Relaxed structures from a DFT study of interstitial W at the 30° Shockley partial in Si (Fd-3m)

They can include metastable forms and reference structures, such as a clean host or a free molecule. Learned potentials proposed many of the starting structures, and made any amorphous part.

The defect in the perfect supercell (Si576W), relaxed in r2SCAN:
577
Lattice="20.0042 -18.8602 0 20.0042 18.8602 0 0 0 15.3993" pbc="T T T"
Si 20.005 -16.501 0
Si 22.228 -15.716 0
Si 15.559 -13.359 0
Si 22.228 -13.358 0
Si 17.782 -12.573 0
Si 24.451 -12.573 0.001
Si 11.114 -10.216 0
Si 17.782 -10.216 0
Si 24.445 -10.215 0.003
Si 13.336 -9.43 0
Si 20.004 -9.429 0
Si 26.665 -9.422 0.015
Si 13.336 -7.073 0
Si 20.005 -7.072 0
Si 26.675 -7.066 0.003
Si 8.891 -6.287 0
Si 15.559 -6.287 0
Si 22.227 -6.286 0
Si 28.901 -6.291 0.012
Si 8.891 -3.929 0
Si 15.559 -3.929 0
Si 22.227 -3.928 0
Si 28.89 -3.933 0.003
Si 35.568 -3.933 0.002
Si 4.446 -3.143 0
Si 11.114 -3.144 0
Si 17.782 -3.144 0
Si 24.449 -3.142 0
Si 31.108 -3.139 0.015
Si 4.446 -0.785 0
Si 11.114 -0.787 0
Si 17.782 -0.786 0
Si 24.449 -0.785 0
Si 31.116 -0.781 0.002
Si 37.788 -0.785 0
Si 0.001 0.002 0
Si 6.668 0 0
Si 13.337 -0.002 0.001
Si 20.004 0.001 0
Si 26.672 0 0
Si 33.341 0 0.001
Si 6.669 2.357 0
Si 13.337 2.355 0.001
Si 20.004 2.358 0
Si 26.672 2.358 0
Si 33.34 2.358 0
Si 8.891 3.141 0.001
Si 15.559 3.141 -0.001
Si 22.227 3.145 0
Si 28.895 3.144 0
Si 35.563 3.144 0
Si 8.897 5.499 0.002
Si 22.227 5.502 0
Si 28.895 5.502 0
Si 24.45 6.288 0
Si 31.118 6.287 0
Si 11.102 8.63 0.019
Si 24.451 8.645 0
Si 20.007 9.431 -0.001
Si 26.673 9.431 0
Si 13.347 11.803 0.02
Si 20.007 11.789 0.001
Si 26.673 11.788 0
Si 22.229 12.575 0.001
Si 22.228 14.932 0
Si 17.785 15.719 0.001
Si 13.375 9.404 0.067
Si 18.893 -15.717 1.925
Si 18.893 -13.359 1.925
Si 25.564 -13.357 1.925
Si 14.448 -12.573 1.925
Si 21.116 -12.573 1.925
Si 14.448 -10.216 1.925
Si 21.113 -10.216 1.926
Si 27.787 -10.213 1.93
Si 10.003 -9.43 1.925
Si 16.67 -9.43 1.925
Si 23.335 -9.428 1.927
Si 30.005 -9.415 1.925
Si 10.003 -7.072 1.925
Si 16.67 -7.073 1.925
Si 23.337 -7.071 1.926
Si 29.999 -7.067 1.936
Si 12.225 -6.287 1.925
Si 18.893 -6.287 1.924
Si 25.559 -6.284 1.926
Si 32.214 -6.289 1.925
Si 5.557 -3.929 1.925
Si 12.225 -3.929 1.925
Si 18.893 -3.929 1.925
Si 25.559 -3.927 1.926
Si 32.228 -3.932 1.93
Si 7.78 -3.143 1.925
Si 14.448 -3.144 1.925
Si 21.115 -3.143 1.925
Si 27.781 -3.141 1.926
Si 34.451 -3.147 1.924
Si 1.113 -0.784 1.925
Si 7.78 -0.786 1.925
Si 14.448 -0.787 1.925
Si 21.116 -0.785 1.925
Si 27.782 -0.784 1.926
Si 34.452 -0.788 1.925
Si 3.335 0.001 1.925
Si 10.003 -0.001 1.925
Si 16.67 -0.001 1.925
Si 23.338 0.001 1.925
Si 30.005 0.004 1.927
Si 36.674 0 1.925
Si 3.335 2.359 1.925
Si 10.002 2.355 1.925
Si 16.67 2.357 1.924
Si 23.338 2.359 1.924
Si 30.006 2.36 1.926
Si 36.674 2.357 1.925
Si 5.558 3.145 1.925
Si 12.224 3.141 1.925
Si 18.892 3.145 1.924
Si 25.561 3.144 1.924
Si 32.229 3.144 1.925
Si 12.22 5.499 1.921
Si 18.891 5.503 1.923
Si 25.561 5.502 1.925
Si 32.229 5.501 1.925
Si 7.783 6.29 1.924
Si 14.447 6.268 1.923
Si 21.115 6.288 1.924
Si 27.784 6.288 1.925
Si 21.117 8.646 1.925
Si 27.784 8.645 1.925
Si 16.687 9.438 1.923
Si 23.34 9.431 1.925
Si 16.671 11.794 1.921
Si 23.34 11.789 1.926
Si 18.895 12.576 1.925
Si 25.562 12.574 1.926
Si 18.896 14.933 1.925
Si 21.118 15.719 1.925
Si 14.474 8.626 1.966
Si 20.005 -16.502 3.85
Si 22.227 -15.716 3.85
Si 15.559 -13.359 3.85
Si 22.228 -13.359 3.85
Si 17.782 -12.573 3.85
Si 24.451 -12.572 3.85
Si 11.114 -10.216 3.85
Si 17.781 -10.216 3.85
Si 13.336 -9.43 3.85
Si 13.336 -7.073 3.85
Si 20.003 -7.072 3.85
Si 8.892 -6.286 3.85
Si 15.559 -6.287 3.85
Si 8.892 -3.929 3.85
Si 15.559 -3.93 3.85
Si 22.226 -3.928 3.85
Si 17.782 -3.144 3.85
Si 4.446 -0.785 3.85
Si 17.782 -0.787 3.849
Si 24.449 -0.784 3.85
Si 37.786 -0.785 3.85
Si 0.001 0.001 3.85
Si 6.669 0.001 3.85
Si 20.004 0.001 3.85
Si 26.671 0.003 3.85
Si 33.34 0 3.85
Si 6.669 2.358 3.85
Si 20.004 2.359 3.849
Si 26.672 2.36 3.85
Si 33.341 2.357 3.85
Si 8.891 3.144 3.85
Si 22.227 3.145 3.849
Si 35.563 3.144 3.85
Si 22.226 5.502 3.849
Si 11.112 6.289 3.847
Si 17.782 6.287 3.849
Si 24.449 6.288 3.849
Si 11.107 8.647 3.847
Si 24.451 8.645 3.85
Si 26.674 9.431 3.85
Si 13.332 11.794 3.847
Si 26.674 11.788 3.85
Si 15.556 12.575 3.847
Si 17.782 15.718 3.85
Si 24.448 -10.215 3.85
Si 20.003 -9.43 3.85
Si 26.67 -9.428 3.851
Si 26.669 -7.071 3.851
Si 22.225 -6.286 3.85
Si 28.89 -6.282 3.856
Si 28.893 -3.925 3.851
Si 35.563 -3.928 3.85
Si 4.447 -3.143 3.85
Si 11.114 -3.144 3.85
Si 24.448 -3.141 3.85
Si 31.116 -3.14 3.851
Si 11.114 -0.786 3.85
Si 31.117 -0.784 3.851
Si 13.337 -0.001 3.85
Si 13.336 2.357 3.85
Si 15.559 3.14 3.851
Si 28.894 3.146 3.85
Si 8.891 5.501 3.85
Si 15.561 5.497 3.853
Si 28.895 5.502 3.85
Si 31.118 6.287 3.85
Si 17.786 8.645 3.852
Si 13.325 9.439 3.858
Si 20.008 9.432 3.851
Si 20.005 11.789 3.85
Si 22.228 12.575 3.85
Si 22.228 14.932 3.85
Si 18.893 -15.716 5.775
Si 18.894 -13.359 5.775
Si 25.561 -13.358 5.775
Si 14.448 -12.573 5.775
Si 21.116 -12.573 5.775
Si 14.447 -10.216 5.775
Si 21.114 -10.215 5.775
Si 27.781 -10.214 5.775
Si 10.003 -9.43 5.775
Si 16.67 -9.43 5.775
Si 23.336 -9.429 5.775
Si 30.003 -9.429 5.774
Si 10.003 -7.072 5.775
Si 16.67 -7.073 5.775
Si 23.335 -7.071 5.775
Si 30.005 -7.071 5.775
Si 12.225 -6.287 5.775
Si 18.892 -6.287 5.775
Si 25.557 -6.285 5.775
Si 32.227 -6.283 5.774
Si 5.558 -3.928 5.775
Si 12.225 -3.93 5.775
Si 18.892 -3.929 5.775
Si 25.559 -3.927 5.775
Si 32.227 -3.926 5.775
Si 7.78 -3.143 5.775
Si 14.448 -3.144 5.775
Si 21.114 -3.142 5.775
Si 27.781 -3.139 5.775
Si 34.451 -3.143 5.775
Si 1.112 -0.785 5.775
Si 7.78 -0.785 5.775
Si 14.448 -0.787 5.775
Si 21.115 -0.784 5.775
Si 27.782 -0.783 5.775
Si 34.452 -0.785 5.775
Si 3.334 0.001 5.775
Si 10.003 0 5.775
Si 16.671 -0.002 5.775
Si 23.337 0.002 5.775
Si 30.005 0.003 5.775
Si 36.675 0 5.775
Si 3.335 2.358 5.775
Si 10.002 2.358 5.775
Si 16.672 2.355 5.774
Si 23.338 2.359 5.775
Si 30.006 2.36 5.775
Si 36.675 2.358 5.775
Si 5.557 3.144 5.775
Si 12.224 3.145 5.775
Si 18.893 3.144 5.775
Si 25.56 3.145 5.775
Si 32.229 3.143 5.775
Si 12.222 5.503 5.774
Si 18.893 5.502 5.775
Si 25.56 5.502 5.775
Si 32.229 5.501 5.775
Si 7.779 6.288 5.775
Si 14.445 6.287 5.774
Si 21.116 6.288 5.775
Si 27.783 6.288 5.775
Si 14.448 8.645 5.773
Si 21.119 8.645 5.775
Si 27.785 8.645 5.775
Si 16.67 9.434 5.774
Si 23.341 9.431 5.775
Si 16.667 11.79 5.775
Si 23.34 11.789 5.775
Si 18.892 12.575 5.775
Si 25.562 12.574 5.775
Si 18.893 14.932 5.775
Si 21.116 15.718 5.775
Si 20.005 -16.502 7.7
Si 22.227 -15.716 7.7
Si 15.559 -13.359 7.7
Si 22.228 -13.359 7.7
Si 17.782 -12.573 7.7
Si 24.451 -12.572 7.7
Si 11.114 -10.216 7.7
Si 17.781 -10.216 7.7
Si 24.448 -10.215 7.699
Si 13.336 -9.43 7.7
Si 20.003 -9.43 7.699
Si 26.671 -9.429 7.699
Si 13.336 -7.073 7.7
Si 20.003 -7.072 7.7
Si 26.669 -7.071 7.698
Si 8.892 -6.286 7.7
Si 15.559 -6.287 7.7
Si 22.225 -6.286 7.7
Si 28.89 -6.282 7.694
Si 8.892 -3.929 7.7
Si 15.559 -3.93 7.7
Si 22.226 -3.928 7.699
Si 28.893 -3.925 7.698
Si 35.563 -3.928 7.699
Si 4.447 -3.143 7.699
Si 11.114 -3.144 7.699
Si 17.782 -3.144 7.7
Si 24.448 -3.141 7.699
Si 31.116 -3.141 7.699
Si 4.446 -0.785 7.7
Si 11.114 -0.786 7.699
Si 17.782 -0.787 7.7
Si 24.449 -0.784 7.699
Si 31.117 -0.784 7.699
Si 37.786 -0.785 7.7
Si 0.001 0.001 7.7
Si 6.669 0.001 7.7
Si 13.337 -0.001 7.699
Si 20.004 0.001 7.7
Si 26.671 0.003 7.699
Si 33.34 0 7.7
Si 6.669 2.358 7.7
Si 13.336 2.357 7.699
Si 20.004 2.359 7.7
Si 26.672 2.36 7.7
Si 33.341 2.357 7.7
Si 8.891 3.144 7.7
Si 15.559 3.14 7.698
Si 22.227 3.145 7.7
Si 28.894 3.146 7.699
Si 35.563 3.144 7.7
Si 8.891 5.501 7.699
Si 15.56 5.497 7.696
Si 22.226 5.502 7.7
Si 28.895 5.503 7.7
Si 11.112 6.289 7.702
Si 17.782 6.288 7.7
Si 24.449 6.288 7.7
Si 31.118 6.287 7.7
Si 11.107 8.647 7.701
Si 17.786 8.645 7.697
Si 24.451 8.645 7.7
Si 13.325 9.439 7.688
Si 20.008 9.432 7.699
Si 26.674 9.431 7.7
Si 13.331 11.794 7.702
Si 20.005 11.789 7.699
Si 26.673 11.788 7.7
Si 15.556 12.575 7.702
Si 22.228 12.574 7.699
Si 22.228 14.932 7.699
Si 17.782 15.718 7.7
Si 18.893 -15.717 9.625
Si 18.893 -13.359 9.625
Si 25.565 -13.357 9.625
Si 14.448 -12.573 9.625
Si 21.116 -12.573 9.624
Si 14.448 -10.216 9.625
Si 21.114 -10.216 9.624
Si 27.788 -10.213 9.62
Si 10.003 -9.43 9.625
Si 16.67 -9.43 9.625
Si 23.335 -9.429 9.622
Si 30.007 -9.415 9.624
Si 10.003 -7.072 9.625
Si 16.67 -7.073 9.625
Si 23.337 -7.071 9.624
Si 29.999 -7.067 9.614
Si 12.225 -6.287 9.625
Si 18.893 -6.287 9.625
Si 25.559 -6.284 9.623
Si 32.215 -6.29 9.625
Si 5.557 -3.929 9.624
Si 12.225 -3.93 9.624
Si 18.893 -3.929 9.625
Si 25.559 -3.927 9.623
Si 32.228 -3.933 9.62
Si 7.78 -3.143 9.624
Si 14.448 -3.144 9.624
Si 21.115 -3.143 9.625
Si 27.782 -3.141 9.623
Si 34.451 -3.147 9.625
Si 1.113 -0.784 9.624
Si 7.78 -0.786 9.624
Si 14.448 -0.787 9.624
Si 21.116 -0.785 9.625
Si 27.783 -0.784 9.624
Si 34.452 -0.788 9.624
Si 3.335 0.001 9.624
Si 10.002 -0.001 9.624
Si 16.67 -0.001 9.624
Si 23.338 0.001 9.625
Si 30.005 0.003 9.622
Si 36.674 0 9.625
Si 3.336 2.359 9.624
Si 10.002 2.355 9.624
Si 16.67 2.357 9.625
Si 23.338 2.359 9.625
Si 30.006 2.36 9.624
Si 36.674 2.357 9.624
Si 5.558 3.145 9.625
Si 12.224 3.141 9.624
Si 18.892 3.145 9.625
Si 25.561 3.144 9.625
Si 32.229 3.144 9.624
Si 12.22 5.498 9.627
Si 18.891 5.503 9.627
Si 25.561 5.502 9.625
Si 32.229 5.501 9.624
Si 7.784 6.289 9.625
Si 14.446 6.269 9.626
Si 21.115 6.288 9.625
Si 27.784 6.288 9.625
Si 14.472 8.626 9.582
Si 21.117 8.646 9.625
Si 27.784 8.645 9.625
Si 16.686 9.438 9.627
Si 23.34 9.431 9.624
Si 16.671 11.794 9.628
Si 23.34 11.789 9.624
Si 18.895 12.576 9.624
Si 25.562 12.574 9.624
Si 18.896 14.933 9.624
Si 21.118 15.718 9.624
Si 20.005 -16.501 11.549
Si 22.228 -15.716 11.549
Si 15.559 -13.359 11.549
Si 22.228 -13.358 11.549
Si 17.782 -12.573 11.549
Si 24.451 -12.573 11.548
Si 11.114 -10.216 11.55
Si 17.782 -10.216 11.55
Si 24.445 -10.215 11.547
Si 13.336 -9.43 11.55
Si 20.004 -9.429 11.55
Si 26.666 -9.422 11.535
Si 13.336 -7.073 11.55
Si 20.005 -7.072 11.55
Si 26.675 -7.066 11.546
Si 8.891 -6.287 11.549
Si 15.559 -6.287 11.55
Si 22.227 -6.286 11.55
Si 28.901 -6.29 11.538
Si 8.891 -3.929 11.549
Si 15.559 -3.929 11.549
Si 22.227 -3.928 11.549
Si 28.891 -3.933 11.547
Si 35.568 -3.933 11.548
Si 4.446 -3.143 11.549
Si 11.114 -3.144 11.549
Si 17.782 -3.144 11.549
Si 24.449 -3.142 11.549
Si 31.109 -3.139 11.535
Si 4.446 -0.785 11.549
Si 11.114 -0.787 11.549
Si 17.782 -0.786 11.549
Si 24.449 -0.785 11.549
Si 31.116 -0.781 11.547
Si 37.788 -0.785 11.549
Si 0.002 0.002 11.549
Si 6.668 0 11.549
Si 13.337 -0.002 11.549
Si 20.004 0.001 11.549
Si 26.672 0 11.55
Si 33.341 0 11.548
Si 6.669 2.357 11.549
Si 13.337 2.355 11.548
Si 20.004 2.358 11.549
Si 26.672 2.358 11.55
Si 33.341 2.358 11.549
Si 8.891 3.142 11.549
Si 22.227 3.144 11.55
Si 28.894 3.144 11.55
Si 35.563 3.144 11.549
Si 8.897 5.499 11.547
Si 22.227 5.502 11.549
Si 28.895 5.502 11.55
Si 24.45 6.288 11.549
Si 31.118 6.287 11.55
Si 11.103 8.629 11.531
Si 24.451 8.645 11.549
Si 13.376 9.404 11.481
Si 20.007 9.432 11.55
Si 26.673 9.431 11.549
Si 13.348 11.804 11.53
Si 20.007 11.789 11.548
Si 26.673 11.788 11.549
Si 22.229 12.575 11.549
Si 22.228 14.932 11.549
Si 17.785 15.719 11.549
Si 15.559 3.141 11.55
Si 15.557 5.499 11.556
Si 11.121 6.281 11.56
Si 17.779 6.289 11.552
Si 17.784 8.647 11.556
Si 15.566 12.57 11.561
Si 18.894 -15.715 13.475
Si 18.894 -13.358 13.474
Si 25.559 -13.362 13.474
Si 14.448 -12.573 13.475
Si 21.117 -12.572 13.474
Si 14.448 -10.216 13.474
Si 21.116 -10.215 13.474
Si 27.734 -10.232 13.475
Si 29.929 -9.458 13.474
Si 10.002 -9.43 13.474
Si 16.67 -9.43 13.474
Si 23.339 -9.428 13.474
Si 10.002 -7.072 13.474
Si 16.67 -7.072 13.474
Si 23.341 -7.071 13.474
Si 29.986 -7.055 13.475
Si 12.225 -6.287 13.474
Si 18.893 -6.286 13.474
Si 25.565 -6.285 13.474
Si 32.23 -6.203 13.474
Si 5.557 -3.929 13.474
Si 12.225 -3.93 13.474
Si 18.893 -3.929 13.474
Si 25.56 -3.928 13.474
Si 32.23 -3.875 13.475
Si 7.78 -3.144 13.474
Si 14.448 -3.144 13.474
Si 21.115 -3.142 13.474
Si 27.784 -3.146 13.474
Si 34.47 -3.138 13.475
Si 1.113 -0.784 13.474
Si 7.779 -0.787 13.474
Si 14.448 -0.787 13.474
Si 21.115 -0.785 13.474
Si 27.784 -0.788 13.474
Si 34.455 -0.78 13.474
Si 3.335 0 13.474
Si 10.002 -0.002 13.474
Si 16.671 -0.002 13.474
Si 23.338 0.001 13.474
Si 30.005 0 13.474
Si 36.678 0.003 13.474
Si 3.334 2.358 13.475
Si 10.001 2.355 13.474
Si 16.671 2.355 13.474
Si 23.338 2.358 13.474
Si 30.006 2.358 13.474
Si 36.676 2.36 13.474
Si 5.556 3.141 13.474
Si 12.225 3.134 13.474
Si 18.892 3.144 13.474
Si 25.561 3.144 13.474
Si 32.229 3.143 13.474
Si 12.225 5.487 13.475
Si 18.893 5.502 13.474
Si 25.561 5.502 13.474
Si 32.229 5.501 13.474
Si 7.783 6.27 13.475
Si 14.434 6.283 13.474
Si 21.116 6.288 13.474
Si 27.783 6.288 13.474
Si 14.469 8.63 13.473
Si 21.118 8.646 13.474
Si 27.784 8.645 13.474
Si 16.671 9.445 13.475
Si 23.34 9.431 13.474
W 12.225 10.216 13.475
Si 16.684 11.793 13.474
Si 23.339 11.789 13.474
Si 18.901 12.577 13.475
Si 25.562 12.574 13.475
Si 18.896 14.934 13.474
Si 21.117 15.719 13.475
Si 15.558 5.499 15.393
Si 11.12 6.282 15.388
Si 17.779 6.289 15.397
Si 17.784 8.647 15.393
Si 15.565 12.57 15.387
